Relaxed surfaces of Cr2GeB (P63/mmc)

Miller indices refer to the conventional cell with roughly a = 3.1 Å, c = 12.4 Å. A slab's termination, or an adsorbate's site, needn't be the most stable one. Unless it was free, the lattice is the bulk crystal's, which may come from another functional.

A (10-10) slab (12 B, 24 Cr and 12 Ge atoms), relaxed in r2SCAN:
48
Lattice="2.9371 0 0 0 12.1419 0 0 0 30.8161" pbc="T T F"
Ge 1.469 3.035 7.282
Cr 0 1.151 8.202
Cr 0 4.92 8.202
B 1.469 6.229 8.79
B 1.469 11.984 8.79
Ge 0 3.035 9.827
Cr 0 7.182 9.839
Cr 0 11.031 9.839
Ge 1.469 9.106 10.482
Cr 1.469 1.078 10.678
Cr 1.469 4.993 10.678
B 0 6.127 11.59
B 0 12.086 11.59
Ge 1.469 3.035 12.352
Cr 1.469 7.248 12.395
Cr 1.469 10.965 12.395
Ge 0 9.106 13.245
Cr 0 1.124 13.262
Cr 0 4.947 13.262
B 1.469 6.094 14.104
B 1.469 12.119 14.104
Ge 0 3.035 14.953
Cr 0 7.204 14.984
Cr 0 11.008 14.984
Cr 1.469 1.134 15.832
Cr 1.469 4.937 15.832
Ge 1.469 9.106 15.863
B 0 0.023 16.711
B 0 6.048 16.711
Ge 1.469 3.035 17.571
Cr 1.469 7.195 17.554
Cr 1.469 11.018 17.554
Cr 0 1.177 18.421
Cr 0 4.894 18.421
Ge 0 9.106 18.463
B 1.469 0.056 19.226
B 1.469 6.015 19.226
Cr 0 7.149 20.138
Cr 0 11.064 20.138
Ge 0 3.035 20.334
Cr 1.469 1.111 20.976
Cr 1.469 4.96 20.976
Ge 1.469 9.106 20.989
B 0 0.158 22.026
B 0 5.913 22.026
Cr 1.469 7.222 22.614
Cr 1.469 10.991 22.614
Ge 0 9.106 23.533

A (0001) slab (8 B, 16 Cr and 8 Ge atoms, net moment 3.4 μB), relaxed in r2SCAN:
32
Lattice="2.9371 0 0 0 10.4253 0 0 0 26.4219" pbc="T T F"
Ge 0 3.179 7.056
Ge 1.469 0.863 7.199
Cr 0 7.023 8.862
Cr 1.469 4.221 9.019
Cr 1.469 9.677 9.125
Cr 0 1.732 9.187
B 0 5.189 10.054
B 1.469 7.922 10.104
B 0 0.031 10.239
B 1.469 2.577 10.253
Cr 1.469 6.112 11.151
Cr 0 3.503 11.335
Cr 0 8.703 11.336
Cr 1.469 0.879 11.397
Ge 1.469 4.398 13.178
Ge 0 6.969 13.152
Ge 1.469 9.611 13.244
Ge 0 1.757 13.27
Cr 1.469 6.092 15.025
Cr 0 3.491 15.086
Cr 0 8.716 15.087
Cr 1.469 0.899 15.271
B 0 5.244 16.183
B 1.469 7.79 16.169
B 1.469 2.71 16.318
B 0 10.401 16.368
Cr 0 6.945 17.235
Cr 1.469 4.465 17.297
Cr 1.469 9.433 17.403
Cr 0 1.81 17.56
Ge 1.469 6.076 19.223
Ge 0 8.392 19.366

A (10-11) slab (20 B, 40 Cr and 20 Ge atoms), relaxed in r2SCAN with the first 30 atoms held:
80
Lattice="5.9832 0 0 1.4418 12.4086 0 0 0 27.6566" pbc="T T F"
Cr 3.18 5.289 11.79
Cr 6.172 5.289 11.79
B 1.658 10.298 11.969
B 4.649 10.298 11.969
Cr 1.685 2.898 12.148
Cr 4.677 2.898 12.148
Cr 3.18 9.012 12.575
Cr 6.172 9.012 12.575
Ge 1.681 6.977 13.005
Ge 4.673 6.977 13.005
B 3.208 3.83 13.221
B 6.199 3.83 13.221
Ge 1.743 0.682 13.436
Ge 4.734 0.682 13.436
Cr 1.685 11.056 13.867
Cr 4.677 11.056 13.867
Cr 1.738 4.762 14.294
Cr 4.73 4.762 14.294
B 3.208 9.77 14.473
B 6.199 9.77 14.473
Cr 3.235 2.37 14.652
Cr 6.226 2.37 14.652
Cr 1.738 8.485 15.078
Cr 4.73 8.485 15.078
Ge 3.231 6.45 15.509
Ge 6.222 6.45 15.509
B 1.766 3.302 15.725
B 4.757 3.302 15.725
Ge 0.301 0.154 15.94
Ge 3.292 0.154 15.94
Cr 1.714 3.973 7.369
Cr 4.706 3.973 7.369
B 3.185 5.195 8.161
B 6.176 5.195 8.161
Ge 1.674 1.607 8.322
Ge 4.666 1.607 8.322
Cr 1.647 12.025 8.953
Cr 4.639 12.025 8.953
B 3.142 10.624 9.331
B 6.134 10.624 9.331
Cr 1.665 5.814 9.353
Cr 4.657 5.814 9.353
Cr 3.112 3.431 9.603
Cr 6.104 3.431 9.603
Cr 1.657 9.523 10.133
Cr 4.648 9.523 10.133
Ge 3.154 7.526 10.427
Ge 6.146 7.526 10.427
B 1.658 4.357 10.719
B 4.65 4.357 10.719
Ge 0.193 1.226 10.909
Ge 3.184 1.226 10.909
Cr 3.122 11.568 11.329
Cr 6.113 11.568 11.329
Cr 3.238 10.545 16.327
Cr 6.229 10.545 16.327
Cr 3.285 4.213 16.8
Cr 6.276 4.213 16.8
B 1.761 9.288 16.937
B 4.753 9.288 16.937
Cr 1.778 1.839 17.174
Cr 4.77 1.839 17.174
Cr 3.288 8.026 17.584
Cr 6.279 8.026 17.584
Ge 1.762 5.962 17.979
Ge 4.753 5.962 17.979
B 3.27 2.575 18.328
B 6.261 2.575 18.328
Ge 3.278 12.093 18.5
Ge 6.27 12.093 18.5
Cr 1.766 10.076 18.76
Cr 4.757 10.076 18.76
Cr 1.75 3.752 19.222
Cr 4.741 3.752 19.222
B 3.256 9 19.574
B 6.247 9 19.574
Cr 1.75 7.558 19.961
Cr 4.742 7.558 19.961
Ge 3.227 5.492 20.436
Ge 6.218 5.492 20.436

A (10-12) slab (12 B, 24 Cr and 12 Ge atoms), relaxed in r2SCAN:
48
Lattice="2.9371 0 0 0 13.2136 0 0 0 28.7271" pbc="T T F"
Cr 1.469 4.98 7.542
Ge 1.469 7.45 7.632
Cr 0 9.528 8.172
B 1.469 10.976 8.248
B 0 3.793 8.39
Ge 1.469 1.031 8.698
Cr 0 12.235 8.836
Cr 0 5.767 9.578
Cr 1.469 3.327 9.723
Ge 0 8.214 10.283
Cr 1.469 10.426 10.402
B 0 11.832 10.803
B 1.469 5.073 10.872
Cr 1.469 13.188 11.137
Ge 0 1.994 11.229
Cr 1.469 6.843 11.931
Cr 0 4.407 12.079
Ge 1.469 9.296 12.677
Cr 0 11.42 12.801
B 1.469 12.802 13.131
B 0 6.148 13.177
Cr 0 0.958 13.555
Ge 1.469 3.063 13.635
Cr 0 7.896 14.29
Cr 1.469 5.47 14.438
Ge 0 10.302 15.095
Cr 1.469 12.406 15.176
B 0 0.562 15.599
B 1.469 7.218 15.552
Cr 1.469 1.944 15.929
Ge 0 4.069 16.052
Cr 1.469 8.958 16.65
Cr 0 6.523 16.797
Ge 1.469 11.371 17.501
Cr 0 0.176 17.593
B 1.469 1.532 17.927
B 0 8.293 17.857
Cr 0 2.938 18.327
Ge 1.469 5.151 18.445
Cr 0 10.038 19.007
Cr 1.469 7.598 19.151
Cr 1.469 1.13 19.894
Ge 0 12.334 20.033
B 1.469 9.571 20.339
B 0 2.389 20.482
Cr 1.469 3.838 20.557
Ge 0 5.916 21.096
Cr 0 8.386 21.189
